Relaxed crystal structures

SrGaSn5 (R3m), relaxed in r2SCAN:
{"group": "R3m", "cell": {"a": 4.615, "c": 73.493}, "sites": [["Sr", "3a", 0, 0, 0], ["Sr", "3a", 0, 0, 0.0633], ["Ga", "3a", 0, 0, 0.3117], ["Ga", "3a", 0, 0, 0.355], ["Sn", "3a", 0, 0, 0.1594], ["Sn", "3a", 0, 0, 0.1984], ["Sn", "3a", 0, 0, 0.426], ["Sn", "3a", 0, 0, 0.5963], ["Sn", "3a", 0, 0, 0.6349], ["Sn", "3a", 0, 0, 0.7004], ["Sn", "3a", 0, 0, 0.7744], ["Sn", "3a", 0, 0, 0.8131], ["Sn", "3a", 0, 0, 0.8781], ["Sn", "3a", 0, 0, 0.9167]]}

SrGaSn5 (Cmc21), relaxed in r2SCAN:
{"group": "Cmc2_1", "cell": {"a": 4.668, "b": 12.986, "c": 14.364}, "sites": [["Sr", "4a", 0, 0.3162, 0.255], ["Ga", "4a", 0, 0.2295, 0.5724], ["Sn", "4a", 0, 0.2521, 0.9798], ["Sn", "4a", 0, 0.5743, 0.3613], ["Sn", "4a", 0, 0.5914, 0.1671], ["Sn", "4a", 0, 0.0228, 0.6098], ["Sn", "4a", 0, 0.0396, 0.9136]]}

SrGaSn5 (P3m1), relaxed in r2SCAN:
{"group": "P3m1", "cell": {"a": 4.618, "c": 122.749}, "sites": [["Sr", "1a", 0, 0, 0], ["Sr", "1a", 0, 0, 0.0377], ["Sr", "1a", 0, 0, 0.0759], ["Sr", "1a", 0, 0, 0.1139], ["Sr", "1a", 0, 0, 0.1519], ["Sr", "1a", 0, 0, 0.1899], ["Sr", "1a", 0, 0, 0.2279], ["Sr", "1a", 0, 0, 0.2659], ["Sr", "1a", 0, 0, 0.3039], ["Sr", "1a", 0, 0, 0.3419], ["Ga", "1b", "1/3", "2/3", 0.9871], ["Ga", "1b", "1/3", "2/3", 0.013], ["Ga", "1c", "2/3", "1/3", 0.0625], ["Ga", "1c", "2/3", "1/3", 0.0893], ["Ga", "1b", "1/3", "2/3", 0.1385], ["Ga", "1b", "1/3", "2/3", 0.1652], ["Ga", "1c", "2/3", "1/3", 0.2145], ["Ga", "1c", "2/3", "1/3", 0.2413], ["Ga", "1b", "1/3", "2/3", 0.2906], ["Ga", "1b", "1/3", "2/3", 0.3172], ["Sn", "1c", "2/3", "1/3", 0.981], ["Sn", "1c", "2/3", "1/3", 0.0202], ["Sn", "1b", "1/3", "2/3", 0.0557], ["Sn", "1b", "1/3", "2/3", 0.0961], ["Sn", "1c", "2/3", "1/3", 0.1317], ["Sn", "1c", "2/3", "1/3", 0.1721], ["Sn", "1b", "1/3", "2/3", 0.2077], ["Sn", "1b", "1/3", "2/3", 0.2481], ["Sn", "1c", "2/3", "1/3", 0.2837], ["Sn", "1c", "2/3", "1/3", 0.3241], ["Sn", "1b", "1/3", "2/3", 0.3605], ["Sn", "1a", 0, 0, 0.37], ["Sn", "1a", 0, 0, 0.393], ["Sn", "1c", "2/3", "1/3", 0.4008], ["Sn", "1c", "2/3", "1/3", 0.4239], ["Sn", "1b", "1/3", "2/3", 0.4317], ["Sn", "1b", "1/3", "2/3", 0.4549], ["Sn", "1a", 0, 0, 0.4627], ["Sn", "1a", 0, 0, 0.4858], ["Sn", "1c", "2/3", "1/3", 0.4936], ["Sn", "1c", "2/3", "1/3", 0.5168], ["Sn", "1b", "1/3", "2/3", 0.5246], ["Sn", "1b", "1/3", "2/3", 0.5477], ["Sn", "1a", 0, 0, 0.5555], ["Sn", "1a", 0, 0, 0.5787], ["Sn", "1c", "2/3", "1/3", 0.5865], ["Sn", "1c", "2/3", "1/3", 0.6097], ["Sn", "1b", "1/3", "2/3", 0.6175], ["Sn", "1b", "1/3", "2/3", 0.6406], ["Sn", "1a", 0, 0, 0.6484], ["Sn", "1a", 0, 0, 0.6716], ["Sn", "1c", "2/3", "1/3", 0.6794], ["Sn", "1c", "2/3", "1/3", 0.7025], ["Sn", "1b", "1/3", "2/3", 0.7103], ["Sn", "1b", "1/3", "2/3", 0.7335], ["Sn", "1a", 0, 0, 0.7413], ["Sn", "1a", 0, 0, 0.7644], ["Sn", "1c", "2/3", "1/3", 0.7722], ["Sn", "1c", "2/3", "1/3", 0.7954], ["Sn", "1b", "1/3", "2/3", 0.8032], ["Sn", "1b", "1/3", "2/3", 0.8263], ["Sn", "1a", 0, 0, 0.8341], ["Sn", "1a", 0, 0, 0.8573], ["Sn", "1c", "2/3", "1/3", 0.8651], ["Sn", "1c", "2/3", "1/3", 0.8883], ["Sn", "1b", "1/3", "2/3", 0.8961], ["Sn", "1b", "1/3", "2/3", 0.9192], ["Sn", "1a", 0, 0, 0.927], ["Sn", "1a", 0, 0, 0.9502], ["Sn", "1c", "2/3", "1/3", 0.9579]]}

SrGaSn5 (R-3m), relaxed in r2SCAN:
{"group": "R-3m", "cell": {"a": 4.55, "c": 77.029}, "sites": [["Sr", "6c", 0, 0, 0.0298], ["Ga", "6c", 0, 0, 0.3338], ["Sn", "6c", 0, 0, 0.7256], ["Sn", "6c", 0, 0, 0.4069], ["Sn", "6c", 0, 0, 0.4438], ["Sn", "6c", 0, 0, 0.1233], ["Sn", "6c", 0, 0, 0.1602]]}

SrGaSn5 (P1), relaxed in r2SCAN:
{"group": "P1", "cell": {"a": 6.723, "b": 6.465, "c": 6.299, "alpha": 88.29, "beta": 92.21, "gamma": 121.32}, "sites": [["Sr", "1a", 0.92, 0.84, 0.26], ["Sn", "1a", 0.2554, 0.4854, 0.2821], ["Ga", "1a", 0.5379, 0.7847, 0.6015], ["Sn", "1a", 0.2705, 0.7728, 0.9117], ["Sn", "1a", 0.7851, 0.5788, 0.7596], ["Sn", "1a", 0.4923, 0.255, 0.0921], ["Sn", "1a", 0.778, 0.2509, 0.4489]]}

SrGaSn5 (C2/m), relaxed in r2SCAN:
{"group": "C2/m", "cell": {"a": 12.905, "b": 4.548, "c": 14.957, "beta": 87.67}, "sites": [["Sr", "4i", 0.5577, 0, 0.1333], ["Sn", "4i", 0.8222, 0, 0.0149], ["Ga", "4i", 0.8143, 0, 0.1968], ["Sn", "4i", 0.9905, 0, 0.3007], ["Sn", "4i", 0.2166, 0, 0.2573], ["Sn", "4i", 0.2496, 0, 0.4442], ["Sn", "4i", 0.4636, 0, 0.412]]}

SrGaSn5 (Cm), relaxed in r2SCAN:
{"group": "Cm", "cell": {"a": 12.417, "b": 4.542, "c": 15.891, "beta": 102.22}, "sites": [["Sr", "2a", 0.3, 0, 0], ["Sr", "2a", 0.904, 0, 0.4649], ["Ga", "2a", 0.6475, 0, 0.0956], ["Ga", "2a", 0.5832, 0, 0.9358], ["Sn", "2a", 0.8657, 0, 0.1838], ["Sn", "2a", 0.733, 0, 0.8306], ["Sn", "2a", 0.0883, 0, 0.1615], ["Sn", "2a", 0.9726, 0, 0.8811], ["Sn", "2a", 0.3989, 0, 0.2966], ["Sn", "2a", 0.1999, 0, 0.7189], ["Sn", "2a", 0.181, 0, 0.3428], ["Sn", "2a", 0.9684, 0, 0.6997], ["Sn", "2a", 0.6091, 0, 0.4319], ["Sn", "2a", 0.3549, 0, 0.6109]]}

SrGaSn5 (Cm), relaxed in PBEsol:
{"group": "Cm", "cell": {"a": 12.262, "b": 4.522, "c": 15.491, "beta": 104.14}, "sites": [["Sr", "2a", 0.3, 0, 0], ["Sr", "2a", 0.9388, 0, 0.4714], ["Ga", "2a", 0.655, 0, 0.0959], ["Ga", "2a", 0.579, 0, 0.9327], ["Sn", "2a", 0.8772, 0, 0.1869], ["Sn", "2a", 0.7181, 0, 0.8204], ["Sn", "2a", 0.1006, 0, 0.164], ["Sn", "2a", 0.9627, 0, 0.8831], ["Sn", "2a", 0.423, 0, 0.3036], ["Sn", "2a", 0.1798, 0, 0.704], ["Sn", "2a", 0.2033, 0, 0.3512], ["Sn", "2a", 0.9451, 0, 0.6957], ["Sn", "2a", 0.6432, 0, 0.4494], ["Sn", "2a", 0.3344, 0, 0.5943]]}

SrGaSn5 (Cmc21), relaxed in r2SCAN:
{"group": "Cmc2_1", "cell": {"a": 4.612, "b": 21.604, "c": 16.987}, "sites": [["Sr", "4a", 0, 0.0702, 0], ["Sr", "4a", 0, 0.2552, 0.2851], ["Ga", "4a", 0, 0.2019, 0.6567], ["Ga", "4a", 0, 0.4058, 0.3619], ["Sn", "4a", 0, 0.0215, 0.6653], ["Sn", "4a", 0, 0.1047, 0.2146], ["Sn", "4a", 0, 0.1115, 0.3878], ["Sn", "4a", 0, 0.1173, 0.7815], ["Sn", "4a", 0, 0.2622, 0.9365], ["Sn", "4a", 0, 0.315, 0.4797], ["Sn", "4a", 0, 0.3241, 0.0834], ["Sn", "4a", 0, 0.3305, 0.6511], ["Sn", "4a", 0, 0.4547, 0.0692], ["Sn", "4a", 0, 0.4707, 0.8984]]}
